Relaxed crystal structures

Sr2Mo2O7 (R3m), relaxed in r2SCAN:
{"group": "R3m", "cell": {"a": 7.437, "c": 18.413}, "sites": [["Sr", "3a", 0, 0, 0], ["Sr", "9b", 0.165, 0.835, 0.8299], ["Mo", "3a", 0, 0, 0.49], ["Mo", "9b", 0.1684, 0.8316, 0.3256], ["O", "3a", 0, 0, 0.125], ["O", "3a", 0, 0, 0.876], ["O", "9b", 0.1247, 0.8753, 0.4371], ["O", "9b", 0.1262, 0.8738, 0.6855], ["O", "9b", 0.2114, 0.7886, 0.2272], ["O", "9b", 0.2114, 0.7886, 0.9786]]}

Sr5Mo3O12 (P21/c), relaxed in r2SCAN:
{"group": "P2_1/n", "cell": {"a": 8.168, "b": 8.16, "c": 8.184, "beta": 89.12}, "sites": [["Sr", "2a", 0, 0, 0], ["Sr", "4e", 0.2342, 0.2523, 0.2281], ["Sr", "4e", 0.2246, 0.2518, 0.7335], ["Mo", "2c", 0, 0.5, 0], ["Mo", "2b", 0.5, 0, 0], ["Mo", "2d", 0, 0, 0.5], ["O", "4e", 0.2791, 0.0435, 0.9565], ["O", "4e", 0.9722, 0.2776, 0.0513], ["O", "4e", 0.0419, 0.9614, 0.2769], ["O", "4e", 0.2494, 0.9655, 0.5384], ["O", "4e", 0.5457, 0.25, 0.9742], ["O", "4e", 0.0389, 0.5407, 0.2494]]}

Sr9Mo7O24 (R-3), relaxed in r2SCAN:
{"group": "R-3", "cell": {"a": 11.415, "c": 13.932}, "sites": [["Sr", "3a", 0, 0, 0], ["Sr", "6c", 0, 0, 0.2496], ["Sr", "18f", 0.1694, 0.3497, 0.0834], ["Mo", "3b", 0, 0, 0.5], ["Mo", "9d", 0.5, 0, 0.5], ["Mo", "9e", 0.5, 0, 0], ["O", "18f", 0.1829, 0.1404, 0.0968], ["O", "18f", 0.0112, 0.2301, 0.2372], ["O", "18f", -0.0183, 0.7171, 0.2666], ["O", "18f", 0.8328, 0.9194, 0.4176]]}

Sr8Mo6O21 (P1), relaxed in r2SCAN:
{"group": "P1", "cell": {"a": 7.035, "b": 9.008, "c": 9.054, "alpha": 113.35, "beta": 105.12, "gamma": 104.94}, "sites": [["Sr", "1a", 0, 0, 0], ["Sr", "1a", 0.0564, 0.4297, 0.283], ["Sr", "1a", 0.211, 0.3075, 0.866], ["Sr", "1a", 0.3442, 0.1409, 0.4477], ["Sr", "1a", 0.4976, 0.0053, 0.0009], ["Sr", "1a", 0.6116, 0.8601, 0.5708], ["Sr", "1a", 0.7702, 0.7207, 0.1505], ["Sr", "1a", 0.8905, 0.5557, 0.6942], ["Mo", "1a", 0.1298, 0.8538, 0.5737], ["Mo", "1a", 0.2844, 0.7219, 0.1465], ["Mo", "1a", 0.4016, 0.5618, 0.7001], ["Mo", "1a", 0.5694, 0.4324, 0.2871], ["Mo", "1a", 0.7077, 0.304, 0.8635], ["Mo", "1a", 0.8489, 0.1449, 0.4431], ["O", "1a", 0.0079, 0.0193, 0.5483], ["O", "1a", 0.1104, 0.8713, 0.7801], ["O", "1a", 0.1132, 0.3622, 0.5854], ["O", "1a", 0.1926, 0.7914, 0.3537], ["O", "1a", 0.239, 0.9071, 0.1328], ["O", "1a", 0.2713, 0.6875, 0.5927], ["O", "1a", 0.3314, 0.2303, 0.1045], ["O", "1a", 0.3706, 0.6621, 0.94], ["O", "1a", 0.4047, 0.5716, 0.2165], ["O", "1a", 0.4298, 0.0677, 0.727], ["O", "1a", 0.4609, 0.4569, 0.4757], ["O", "1a", 0.5339, 0.4239, 0.7828], ["O", "1a", 0.595, 0.9137, 0.3118], ["O", "1a", 0.677, 0.7571, 0.8103], ["O", "1a", 0.6851, 0.4088, 0.0959], ["O", "1a", 0.7115, 0.2821, 0.3461], ["O", "1a", 0.7487, 0.2226, 0.6413], ["O", "1a", 0.8375, 0.6517, 0.4404], ["O", "1a", 0.8747, 0.1916, 0.9421], ["O", "1a", 0.942, 0.0679, 0.2534], ["O", "1a", 0.9949, 0.5326, 0.9843]]}

Sr8Mo6O21 (R3), no spin, relaxed in r2SCAN:
{"group": "R3", "cell": {"a": 15.08, "c": 7.017}, "sites": [["Sr", "3a", 0, 0, 0], ["Sr", "3a", 0, 0, 0.4918], ["Sr", "9b", 0.0458, 0.2356, 0.6591], ["Sr", "9b", 0.1465, 0.7148, 0.9834], ["Mo", "9b", 0.0489, 0.2426, 0.146], ["Mo", "9b", 0.1375, 0.7178, 0.4949], ["O", "9b", 0.0091, 0.5081, 0.9917], ["O", "9b", 0.0162, 0.1229, 0.2834], ["O", "9b", 0.022, 0.6225, 0.3411], ["O", "9b", 0.0707, 0.3602, 0.9805], ["O", "9b", 0.0708, 0.8551, 0.9837], ["O", "9b", 0.1399, 0.1079, 0.6614], ["O", "9b", 0.1802, 0.441, 0.6449]]}

SrMoO3 (P63/mmc), relaxed in r2SCAN:
{"group": "P6_3/mmc", "cell": {"a": 5.701, "c": 13.686}, "sites": [["Sr", "2b", 0, 0, 0.25], ["Sr", "4f", "1/3", "2/3", 0.1035], ["Mo", "2a", 0, 0, 0], ["Mo", "4f", "1/3", "2/3", 0.84], ["O", "6h", 0.4992, -0.0016, 0.25], ["O", "12k", 0.8357, 0.6714, 0.0827]]}

SrMoO3 (C2/c), relaxed in r2SCAN:
{"group": "C2/c", "cell": {"a": 5.682, "b": 9.899, "c": 13.696, "beta": 91.28}, "sites": [["Sr", "4e", 0, 0.0004, 0.25], ["Sr", "8f", 0.0002, 0.6649, 0.1021], ["Mo", "4a", 0, 0, 0], ["Mo", "8f", 0.0099, 0.3317, 0.16], ["O", "4e", 0, 0.4997, 0.25], ["O", "8f", 0.2504, 0.2492, 0.2571], ["O", "8f", 0.7709, 0.4156, 0.0718], ["O", "8f", 0.9801, 0.1602, 0.4148], ["O", "8f", 0.2745, 0.4143, 0.0899]]}

Sr4Mo4O11 (C2/m), relaxed in r2SCAN:
{"group": "C2/m", "cell": {"a": 11.269, "b": 7.859, "c": 5.617, "beta": 91.6}, "sites": [["Sr", "2a", 0, 0, 0], ["Sr", "2b", 0, 0.5, 0], ["Sr", "4i", 0.2324, 0, 0.5023], ["Mo", "4e", 0.25, 0.25, 0], ["Mo", "4h", 0, 0.2812, 0.5], ["O", "2c", 0, 0, 0.5], ["O", "4i", 0.2239, 0, 0.9815], ["O", "8j", 0.1219, 0.2685, 0.2468], ["O", "8j", 0.1282, 0.2807, 0.7434]]}

Sr8Mo8O23 (I4/mmm), relaxed in r2SCAN:
{"group": "I4/mmm", "cell": {"a": 11.291, "c": 7.868}, "sites": [["Sr", "8i", 0.257, 0, 0], ["Sr", "8j", 0.2622, 0.5, 0], ["Mo", "4e", 0, 0, 0.2174], ["Mo", "8f", 0.25, 0.25, 0.25], ["Mo", "4d", 0, 0.5, 0.25], ["O", "2b", 0, 0, 0.5], ["O", "16m", 0.1243, 0.1243, 0.2245], ["O", "8h", 0.263, 0.263, 0], ["O", "16k", 0.1253, 0.6253, 0.25], ["O", "4c", 0, 0.5, 0]]}
